Relaxed structures: Fm-3m ScN(100) on P63/mmc BN(0001)

5 cells of ScN(100) on 9 of BN(0001), with [001] along [1-100]; the film is strained by +0.0% and −3.8% in the plane and +1.1% along its normal. The learned potential PET-MAD placed the film on the substrate, for up to three pairs of terminations. DFT then relaxed up to 6 Å on each side of the interface, with the rest of the substrate held and the rest of the film rigid, and the same atoms of each slab alone.

The interface (54 B, 104 N and 50 Sc atoms), relaxed in r2SCAN+rVV10:
208
Lattice="0 4.3341 0 -11.2603 -2.1671 0 0 0 53.76" pbc="T T F"
N -9.993 -1.444 6.788
B -11.244 -0.722 6.788
B -8.741 -0.722 6.788
B -6.239 -0.722 6.788
N -11.244 0.723 6.788
N -8.742 0.723 6.788
N -6.239 0.723 6.788
N -3.737 0.723 6.788
N -1.235 0.723 6.788
B -9.992 1.445 6.788
B -7.49 1.445 6.788
B -4.988 1.445 6.788
B -2.486 1.445 6.788
N -7.49 2.89 6.788
N -4.988 2.89 6.788
N -2.486 2.89 6.788
B -3.737 3.612 6.788
B -1.234 3.612 6.788
B -10.019 -1.454 10.111
N -8.768 -0.732 10.111
N -6.266 -0.732 10.111
B -8.768 0.713 10.111
B -6.265 0.713 10.111
B -3.763 0.713 10.111
B -1.261 0.713 10.111
N -10.019 1.436 10.111
N -7.517 1.436 10.111
N -5.014 1.436 10.111
N -2.512 1.436 10.111
N -0.01 1.436 10.111
B -7.516 2.88 10.111
B -5.014 2.88 10.111
B -2.512 2.88 10.111
B -0.01 2.88 10.111
N -3.763 3.603 10.111
N -1.261 3.603 10.111
N -10.009 -1.445 13.48
N -7.507 -1.445 13.48
B -8.758 -0.722 13.48
B -6.256 -0.722 13.48
B -3.753 -0.722 13.48
N -8.758 0.722 13.48
N -6.256 0.722 13.48
N -3.753 0.722 13.48
N -1.251 0.722 13.48
B -10.009 1.445 13.48
B -7.507 1.445 13.48
B -5.005 1.445 13.48
B -2.502 1.445 13.48
B 0 1.445 13.48
N -5.005 2.889 13.48
N -2.502 2.889 13.48
N 0 2.889 13.48
B -1.251 3.612 13.48
B -10.009 -1.445 16.715
B -7.507 -1.445 16.715
N -8.758 -0.722 16.715
N -6.256 -0.722 16.715
N -3.753 -0.722 16.715
B -8.758 0.722 16.715
B -6.256 0.722 16.715
B -3.753 0.722 16.715
B -1.251 0.722 16.715
N -10.009 1.445 16.715
N -7.507 1.445 16.715
N -5.005 1.445 16.715
N -2.502 1.445 16.715
N 0 1.445 16.715
B -5.005 2.889 16.715
B -2.502 2.889 16.715
B 0 2.889 16.715
N -1.251 3.612 16.715
N -10.016 -1.471 20.016
B -8.764 -0.749 20.015
B -6.262 -0.749 20.016
N -8.764 0.695 20.016
N -6.262 0.696 20.015
N -3.76 0.696 20.015
N -1.258 0.695 20.014
B -10.015 1.418 20.015
B -7.513 1.418 20.016
B -5.011 1.418 20.015
B -2.509 1.418 20.014
B -0.007 1.418 20.016
N -7.513 2.863 20.015
N -5.011 2.862 20.015
N -2.509 2.862 20.014
N -0.006 2.863 20.015
B -3.76 3.585 20.014
B -1.258 3.585 20.015
N -6.266 -0.805 23.251
B -6.267 0.637 23.273
B -1.259 0.636 23.274
N -7.517 1.361 23.286
N -5.017 1.359 23.334
N -2.51 1.359 23.34
N -0.01 1.36 23.281
B -7.513 2.804 23.299
B -5.019 2.805 23.336
B -2.508 2.804 23.34
B -0.013 2.803 23.296
N -1.261 3.528 23.252
B -10.022 -1.53 23.371
N -8.766 -0.81 23.387
B -8.765 0.638 23.374
B -3.764 0.638 23.387
N -10.022 1.357 23.383
N -3.764 3.523 23.406
N -10.544 -1.337 26.672
Sc -8.296 -1.334 26.675
Sc -10.543 0.833 26.676
N -8.295 0.83 26.672
Sc -6.04 0.832 26.682
N -3.79 0.831 26.674
Sc -1.54 0.832 26.681
N -6.041 2.995 26.669
Sc -3.79 3 26.671
N -1.539 2.996 26.669
Sc -10.545 -1.339 28.888
N -8.293 -1.339 28.88
N -10.546 0.828 28.88
Sc -8.294 0.828 28.888
N -6.042 0.828 28.88
Sc -3.79 0.828 28.888
N -1.537 0.828 28.88
Sc -6.041 2.995 28.889
N -3.79 2.996 28.881
Sc -1.538 2.995 28.889
N -10.546 -1.34 31.155
Sc -8.294 -1.34 31.156
Sc -10.546 0.827 31.156
N -8.294 0.827 31.155
Sc -6.042 0.827 31.157
N -3.79 0.827 31.156
Sc -1.538 0.827 31.157
N -6.042 2.994 31.154
Sc -3.79 2.994 31.155
N -1.537 2.994 31.154
Sc -10.546 -1.341 33.417
N -8.294 -1.341 33.417
N -10.546 0.827 33.417
Sc -8.294 0.827 33.417
N -6.042 0.827 33.417
Sc -3.79 0.827 33.417
N -1.538 0.827 33.417
Sc -6.042 2.994 33.417
N -3.79 2.994 33.417
Sc -1.538 2.994 33.417
N -10.546 -1.341 35.694
Sc -8.294 -1.341 35.694
Sc -10.546 0.827 35.694
N -8.294 0.827 35.694
Sc -6.042 0.827 35.694
N -3.79 0.827 35.694
Sc -1.538 0.827 35.694
N -6.042 2.994 35.694
Sc -3.79 2.994 35.694
N -1.538 2.994 35.694
Sc -10.546 -1.341 37.971
N -8.294 -1.341 37.971
N -10.546 0.827 37.971
Sc -8.294 0.827 37.971
N -6.042 0.827 37.971
Sc -3.79 0.827 37.971
N -1.538 0.827 37.971
Sc -6.042 2.994 37.971
N -3.79 2.994 37.971
Sc -1.538 2.994 37.971
N -10.546 -1.341 40.248
Sc -8.294 -1.341 40.248
Sc -10.546 0.827 40.248
N -8.294 0.827 40.248
Sc -6.042 0.827 40.248
N -3.79 0.827 40.248
Sc -1.538 0.827 40.248
N -6.042 2.994 40.248
Sc -3.79 2.994 40.248
N -1.538 2.994 40.248
Sc -10.546 -1.341 42.525
N -8.294 -1.341 42.525
N -10.546 0.827 42.525
Sc -8.294 0.827 42.525
N -6.042 0.827 42.525
Sc -3.79 0.827 42.525
N -1.538 0.827 42.525
Sc -6.042 2.994 42.525
N -3.79 2.994 42.525
Sc -1.538 2.994 42.525
N -10.547 -1.34 44.776
Sc -8.29 -1.342 44.76
Sc -10.543 0.826 44.76
N -8.295 0.827 44.776
Sc -6.038 0.826 44.76
N -3.791 0.827 44.776
Sc -1.534 0.826 44.76
N -6.043 2.994 44.776
Sc -3.786 2.993 44.76
N -1.539 2.994 44.776
Sc -10.545 -1.343 46.96
N -8.293 -1.341 46.983
N -10.545 0.826 46.983
Sc -8.293 0.824 46.96
N -6.041 0.826 46.983
Sc -3.789 0.824 46.96
N -1.537 0.826 46.983
Sc -6.041 2.991 46.96
N -3.789 2.993 46.983
Sc -1.537 2.991 46.96

The strained slab of Fm-3m ScN(100) alone (50 N and 50 Sc atoms), relaxed in r2SCAN+rVV10:
100
Lattice="0 4.3341 0 -11.2603 -2.1671 0 0 0 33.6" pbc="T T F"
N -10.547 -1.367 6.627
Sc -8.294 -1.368 6.63
Sc -10.547 0.799 6.631
N -8.295 0.8 6.627
Sc -6.042 0.799 6.631
N -3.791 0.8 6.627
Sc -1.538 0.799 6.631
N -6.043 2.967 6.627
Sc -3.79 2.966 6.631
N -1.539 2.967 6.627
Sc -10.547 -1.368 8.841
N -8.294 -1.368 8.834
N -10.546 0.799 8.834
Sc -8.295 0.799 8.841
N -6.042 0.799 8.834
Sc -3.791 0.799 8.841
N -1.538 0.799 8.834
Sc -6.043 2.966 8.841
N -3.79 2.967 8.834
Sc -1.539 2.966 8.841
N -10.546 -1.368 11.105
Sc -8.295 -1.368 11.106
Sc -10.547 0.799 11.106
N -8.294 0.799 11.105
Sc -6.043 0.799 11.106
N -3.79 0.799 11.105
Sc -1.538 0.799 11.106
N -6.042 2.967 11.105
Sc -3.791 2.966 11.106
N -1.538 2.967 11.105
Sc -10.547 -1.368 13.364
N -8.295 -1.368 13.364
N -10.547 0.799 13.364
Sc -8.295 0.799 13.364
N -6.043 0.799 13.364
Sc -3.791 0.799 13.364
N -1.538 0.799 13.364
Sc -6.043 2.966 13.364
N -3.791 2.966 13.364
Sc -1.538 2.966 13.364
N -10.547 -1.368 15.642
Sc -8.295 -1.368 15.642
Sc -10.547 0.799 15.642
N -8.295 0.799 15.642
Sc -6.043 0.799 15.642
N -3.791 0.799 15.642
Sc -1.538 0.799 15.642
N -6.043 2.966 15.642
Sc -3.791 2.966 15.642
N -1.538 2.966 15.642
Sc -10.547 -1.368 17.919
N -8.295 -1.368 17.919
N -10.547 0.799 17.919
Sc -8.295 0.799 17.919
N -6.043 0.799 17.919
Sc -3.791 0.799 17.919
N -1.538 0.799 17.919
Sc -6.043 2.966 17.919
N -3.791 2.966 17.919
Sc -1.538 2.966 17.919
N -10.547 -1.368 20.196
Sc -8.295 -1.368 20.196
Sc -10.547 0.799 20.196
N -8.295 0.799 20.196
Sc -6.043 0.799 20.196
N -3.791 0.799 20.196
Sc -1.538 0.799 20.196
N -6.043 2.966 20.196
Sc -3.791 2.966 20.196
N -1.538 2.966 20.196
Sc -10.547 -1.368 22.473
N -8.295 -1.368 22.473
N -10.547 0.799 22.473
Sc -8.295 0.799 22.473
N -6.043 0.799 22.473
Sc -3.791 0.799 22.473
N -1.538 0.799 22.473
Sc -6.043 2.966 22.473
N -3.791 2.966 22.473
Sc -1.538 2.966 22.473
N -10.548 -1.367 24.724
Sc -8.291 -1.369 24.708
Sc -10.543 0.798 24.708
N -8.296 0.8 24.724
Sc -6.039 0.798 24.708
N -3.792 0.8 24.724
Sc -1.535 0.798 24.708
N -6.044 2.967 24.724
Sc -3.787 2.965 24.708
N -1.54 2.967 24.724
Sc -10.546 -1.37 26.907
N -8.293 -1.368 26.931
N -10.546 0.799 26.931
Sc -8.294 0.797 26.907
N -6.041 0.799 26.931
Sc -3.79 0.797 26.907
N -1.537 0.799 26.931
Sc -6.042 2.964 26.907
N -3.789 2.966 26.931
Sc -1.538 2.964 26.907
